Relaxed crystal structures

NiHf6N4 (Cmcm), relaxed in r2SCAN:
{"group": "Cmcm", "cell": {"a": 3.236, "b": 10.807, "c": 16.816}, "sites": [["Ni", "4c", 0, 0.1576, 0.25], ["Hf", "4a", 0, 0, 0], ["Hf", "4c", 0, 0.8415, 0.25], ["Hf", "8f", 0, 0.274, 0.0816], ["Hf", "8f", 0, 0.4588, 0.6556], ["N", "8f", 0, 0.0937, 0.6201], ["N", "8f", 0, 0.363, 0.5385]]}

NiMoN2 (P63/mmc), relaxed in r2SCAN:
{"group": "P6_3/mmc", "cell": {"a": 2.868, "c": 10.578}, "sites": [["Ni", "2a", 0, 0, 0], ["Mo", "2b", 0, 0, 0.25], ["N", "4f", "1/3", "2/3", 0.1266]]}

NiV2N3 (P63/mcm), relaxed in r2SCAN:
{"group": "P6_3/mcm", "cell": {"a": 4.906, "c": 9.905}, "sites": [["Ni", "4d", "1/3", "2/3", 0], ["V", "2b", 0, 0, 0], ["V", "6g", 0.6625, 0, 0.25], ["N", "12k", 0.3268, 0, 0.1249]]}

Cr3Ni2N (P4132), relaxed in r2SCAN:
{"group": "P4_132", "cell": {"a": 6.371}, "sites": [["Ni", "8c", 0.07, 0.07, 0.07], ["Cr", "12d", 0.125, 0.2072, 0.4572], ["N", "4a", 0.375, 0.375, 0.375]]}

NiMoN2 (P63/mmc), relaxed in r2SCAN:
{"group": "P6_3/mmc", "cell": {"a": 2.883, "c": 10.465}, "sites": [["Ni", "2a", 0, 0, 0], ["Mo", "2d", "2/3", "1/3", 0.25], ["N", "4f", "1/3", "2/3", 0.1264]]}

NiMn4N5 (I4/m), relaxed in r2SCAN:
{"group": "I4/m", "cell": {"a": 6.599, "c": 4.15}, "sites": [["Ni", "2a", 0, 0, 0], ["Mn", "8h", 0.201, 0.3947, 0], ["N", "2b", 0, 0, 0.5], ["N", "8h", 0.3051, 0.1064, 0]]}

NiMn4N5 (R-3m), relaxed in r2SCAN:
{"group": "R-3m", "cell": {"a": 2.94, "c": 36.091}, "sites": [["Ni", "3a", 0, 0, 0], ["Mn", "6c", 0, 0, 0.2003], ["Mn", "6c", 0, 0, 0.3985], ["N", "6c", 0, 0, 0.0985], ["N", "6c", 0, 0, 0.299], ["N", "3b", 0, 0, 0.5]]}

NiMn5N5 (P4/mmm), relaxed in r2SCAN:
{"group": "P4/mmm", "cell": {"a": 2.928, "c": 12.15}, "sites": [["Ni", "1a", 0, 0, 0], ["Mn", "2h", 0.5, 0.5, 0.1446], ["Mn", "2g", 0, 0, 0.3254], ["Mn", "1d", 0.5, 0.5, 0.5], ["N", "2g", 0, 0, 0.1526], ["N", "2h", 0.5, 0.5, 0.3291], ["N", "1b", 0, 0, 0.5]]}

NiMn5N5 (P4/mmm), relaxed in PBEsol:
{"group": "P4/mmm", "cell": {"a": 2.872, "c": 11.681}, "sites": [["Ni", "1a", 0, 0, 0], ["Mn", "2h", 0.5, 0.5, 0.1537], ["Mn", "2g", 0, 0, 0.3276], ["Mn", "1d", 0.5, 0.5, 0.5], ["N", "2g", 0, 0, 0.1569], ["N", "2h", 0.5, 0.5, 0.3279], ["N", "1b", 0, 0, 0.5]]}

Ni2Mn8N9 (Cmmm), relaxed in r2SCAN:
{"group": "Cmmm", "cell": {"a": 4.142, "b": 20.779, "c": 4.102}, "sites": [["Ni", "2b", 0.5, 0, 0], ["Ni", "2d", 0, 0, 0.5], ["Mn", "4i", 0, 0.0946, 0], ["Mn", "4i", 0, 0.3019, 0], ["Mn", "4j", 0, 0.1984, 0.5], ["Mn", "4j", 0, 0.4063, 0.5], ["N", "2a", 0, 0, 0], ["N", "4i", 0, 0.1975, 0], ["N", "4i", 0, 0.4061, 0], ["N", "4j", 0, 0.0973, 0.5], ["N", "4j", 0, 0.2997, 0.5]]}

NiMn4N5 (I4/mmm), relaxed in r2SCAN:
{"group": "I4/mmm", "cell": {"a": 2.946, "c": 20.842}, "sites": [["Ni", "2a", 0, 0, 0], ["Mn", "4e", 0, 0, 0.1997], ["Mn", "4e", 0, 0, 0.4033], ["N", "4e", 0, 0, 0.1016], ["N", "4e", 0, 0, 0.2992], ["N", "2b", 0, 0, 0.5]]}

NiMn5N5 (P4/nmm), relaxed in r2SCAN:
{"group": "P4/nmm", "origin": 2, "cell": {"a": 2.963, "c": 23.586}, "sites": [["Ni", "2c", 0.25, 0.25, 0.0259], ["N", "2c", 0.25, 0.25, 0.1046], ["Mn", "2c", 0.25, 0.25, 0.1918], ["N", "2c", 0.25, 0.25, 0.2791], ["Mn", "2c", 0.25, 0.25, 0.3676], ["N", "2c", 0.25, 0.25, 0.4562], ["Mn", "2c", 0.25, 0.25, 0.544], ["N", "2c", 0.25, 0.25, 0.6324], ["Mn", "2c", 0.25, 0.25, 0.7206], ["N", "2c", 0.25, 0.25, 0.8076], ["Mn", "2c", 0.25, 0.25, 0.8965]]}

NiMn5N5 (C2/m), relaxed in r2SCAN:
{"group": "C2/m", "cell": {"a": 9.209, "b": 4.126, "c": 5.847, "beta": 107.95}, "sites": [["Ni", "2a", 0, 0, 0], ["Mn", "2c", 0, 0, 0.5], ["Mn", "4i", 0.3276, 0, 0.1702], ["Mn", "4i", 0.3391, 0, 0.6786], ["N", "4i", 0.1666, 0, 0.8406], ["N", "4i", 0.1565, 0, 0.3242], ["N", "2d", 0, 0.5, 0.5]]}

NiMn5N5 (P4/nmm), relaxed in r2SCAN:
{"group": "P4/nmm", "origin": 2, "cell": {"a": 2.923, "c": 24.281}, "sites": [["N", "2c", 0.25, 0.25, 0.0434], ["Ni", "2c", 0.25, 0.25, 0.1197], ["N", "2c", 0.25, 0.25, 0.196], ["Mn", "2c", 0.25, 0.25, 0.282], ["N", "2c", 0.25, 0.25, 0.3685], ["Mn", "2c", 0.25, 0.25, 0.4563], ["N", "2c", 0.25, 0.25, 0.5446], ["Mn", "2c", 0.25, 0.25, 0.6308], ["N", "2c", 0.25, 0.25, 0.7167], ["Mn", "2c", 0.25, 0.25, 0.8082], ["Mn", "2c", 0.25, 0.25, 0.9536]]}
